Relaxed crystal structures

LaLuO3 (Cm), relaxed in r2SCAN:
{"group": "Cm", "cell": {"a": 14.612, "b": 3.524, "c": 8.859, "beta": 101.87}, "sites": [["La", "2a", 0.635, 0, 0.49], ["La", "2a", 0.3686, 0, 0.5132], ["La", "2a", 0.6914, 0, 0.1257], ["Lu", "2a", 0.3112, 0, 0.8607], ["Lu", "2a", 0.9702, 0, 0.1736], ["Lu", "2a", 0.0287, 0, 0.821], ["O", "2a", 0.12, 0, 0.2701], ["O", "2a", 0.8778, 0, 0.7332], ["O", "2a", 0.832, 0, 0.0211], ["O", "2a", 0.176, 0, 0.9414], ["O", "2a", 0.7866, 0, 0.3785], ["O", "2a", 0.2191, 0, 0.6272], ["O", "2a", 0.4659, 0, 0.3197], ["O", "2a", 0.5317, 0, 0.6715], ["O", "2a", 0.5039, 0, -0.0038]]}
